Relaxed structures: Fm-3m SrF2(110) on P4/nmm NdOCl(001)

2 cells of SrF2(110) on 3 of NdOCl(001), with [1-10] along [100]; the film is strained by +4.7% and −1.3% in the plane and −1.4% along its normal. The learned potential PET-MAD placed the film on the substrate, for up to three pairs of terminations. DFT then relaxed up to 6 Å on each side of the interface, with the rest of the substrate held and the rest of the film rigid, and the same atoms of each slab alone.

The interface (18 Cl, 36 F, 18 Nd, 18 O and 18 Sr atoms), relaxed in r2SCAN+rVV10:
108
Lattice="4.0312 0 0 0 12.0936 0 0 0 51.2" pbc="T T F"
Cl 2.015 0.002 6.736
Cl 2.015 4.033 6.736
Cl 2.015 8.064 6.736
Nd 0.002 2.016 8.174
Nd 0.002 6.047 8.174
Nd 0.002 10.078 8.174
O 0.005 0.001 9.419
O 2.02 2.016 9.417
O 0.005 4.032 9.419
O 2.02 6.047 9.417
O 0.005 8.064 9.419
O 2.02 10.079 9.417
Nd 2.018 0.002 10.656
Nd 2.018 4.033 10.656
Nd 2.018 8.064 10.656
Cl 0 2.016 12.049
Cl 0 6.047 12.049
Cl 0 10.078 12.049
Cl 2.016 0 13.781
Cl 2.016 4.031 13.781
Cl 2.016 8.062 13.781
Nd 0 2.016 15.111
Nd 0 6.047 15.111
Nd 0 10.078 15.111
O 0 0 16.297
O 2.016 2.016 16.297
O 0 4.031 16.297
O 2.016 6.047 16.297
O 0 8.062 16.297
O 2.016 10.078 16.297
Nd 2.016 0 17.483
Nd 2.016 4.031 17.483
Nd 2.016 8.062 17.483
Cl 0 2.016 18.814
Cl 0 6.047 18.814
Cl 0 10.078 18.814
Cl 2.016 0 20.546
Cl 2.016 4.031 20.546
Cl 2.016 8.062 20.546
Nd 0.001 2.015 21.871
Nd 0.001 6.04 21.895
Nd 0.001 10.084 21.895
O 0.001 0.009 23.071
O 2.017 2.015 23.055
O 0.001 4.022 23.071
O 2.017 6.043 23.085
O 0.001 8.062 23.09
O 2.017 10.082 23.085
Nd 2.017 0.032 24.266
Nd 2.017 3.998 24.266
Nd 2.017 8.062 24.261
Cl 0.002 6.017 25.612
Cl 0.002 10.107 25.612
Cl 0.002 2.015 25.66
F 2.021 0.351 28.16
F 2.021 3.675 28.16
F 2.021 6.485 28.351
F 2.021 9.635 28.351
Sr 0.005 5.084 28.456
Sr 0.005 11.036 28.456
Sr 2.021 2.013 30.126
F 0.005 0.525 30.279
F 0.005 3.501 30.279
Sr 2.021 8.06 30.258
F 0.005 6.561 30.363
F 0.005 9.558 30.363
F 2.021 0.519 32.26
F 2.021 3.506 32.26
Sr 0.006 5.02 32.326
F 2.021 6.529 32.316
F 2.021 9.59 32.316
Sr 0.006 11.099 32.326
F 0.005 0.501 34.306
Sr 2.021 2.013 34.306
F 0.005 3.525 34.306
F 0.005 6.548 34.306
Sr 2.021 8.06 34.306
F 0.005 9.571 34.306
F 2.021 0.501 36.32
F 2.021 3.525 36.32
Sr 0.005 5.036 36.32
F 2.021 6.548 36.32
F 2.021 9.571 36.32
Sr 0.005 11.083 36.32
F 0.005 0.501 38.333
Sr 2.021 2.013 38.333
F 0.005 3.525 38.333
F 0.005 6.548 38.333
Sr 2.021 8.06 38.333
F 0.005 9.571 38.333
Sr 0.005 5.037 40.319
Sr 0.005 11.083 40.319
F 2.022 0.503 40.358
F 2.022 3.522 40.359
F 2.022 6.55 40.358
F 2.022 9.569 40.359
F 0.007 0.508 42.335
F 0.007 3.52 42.336
F 0.007 6.555 42.335
F 0.007 9.567 42.336
Sr 2.021 2.014 42.448
Sr 2.021 8.061 42.448
Sr 0.006 5.037 44.209
Sr 0.006 11.083 44.209
F 2.023 0.392 44.362
F 2.023 3.635 44.368
F 2.023 6.439 44.362
F 2.023 9.682 44.368

The strained slab of Fm-3m SrF2(110) alone (36 F and 18 Sr atoms), relaxed in r2SCAN+rVV10:
54
Lattice="4.0312 0 0 0 12.0936 0 0 0 30.24" pbc="T T F"
F 2.024 0.392 7.078
F 2.025 3.639 7.074
F 2.026 6.439 7.081
F 2.025 9.685 7.072
Sr 0.008 5.038 7.231
Sr 0.007 11.084 7.231
Sr 2.021 2.015 8.992
Sr 2.022 8.062 8.992
F 0.007 0.509 9.105
F 0.006 3.521 9.104
F 0.008 6.555 9.104
F 0.007 9.568 9.104
F 2.022 0.504 11.083
F 2.023 3.521 11.082
Sr 0.006 5.037 11.119
F 2.024 6.55 11.084
F 2.023 9.568 11.083
Sr 0.005 11.083 11.118
F 0.007 0.5 13.107
Sr 2.022 2.012 13.107
F 0.007 3.524 13.107
F 0.007 6.547 13.107
Sr 2.022 8.059 13.107
F 0.007 9.571 13.107
F 2.022 0.5 15.12
F 2.022 3.524 15.12
Sr 0.007 5.036 15.12
F 2.022 6.547 15.12
F 2.022 9.571 15.12
Sr 0.007 11.082 15.12
F 0.007 0.5 17.133
Sr 2.022 2.012 17.133
F 0.007 3.524 17.133
F 0.007 6.547 17.133
Sr 2.022 8.059 17.133
F 0.007 9.571 17.133
Sr 0.007 5.036 19.119
Sr 0.007 11.082 19.119
F 2.023 0.502 19.158
F 2.023 3.521 19.159
F 2.023 6.549 19.158
F 2.023 9.568 19.159
F 0.008 0.507 21.136
F 0.008 3.519 21.136
F 0.008 6.554 21.136
F 0.008 9.566 21.136
Sr 2.022 2.014 21.248
Sr 2.022 8.06 21.248
Sr 0.007 5.036 23.009
Sr 0.007 11.083 23.009
F 2.024 0.391 23.162
F 2.025 3.635 23.168
F 2.024 6.438 23.162
F 2.025 9.681 23.168
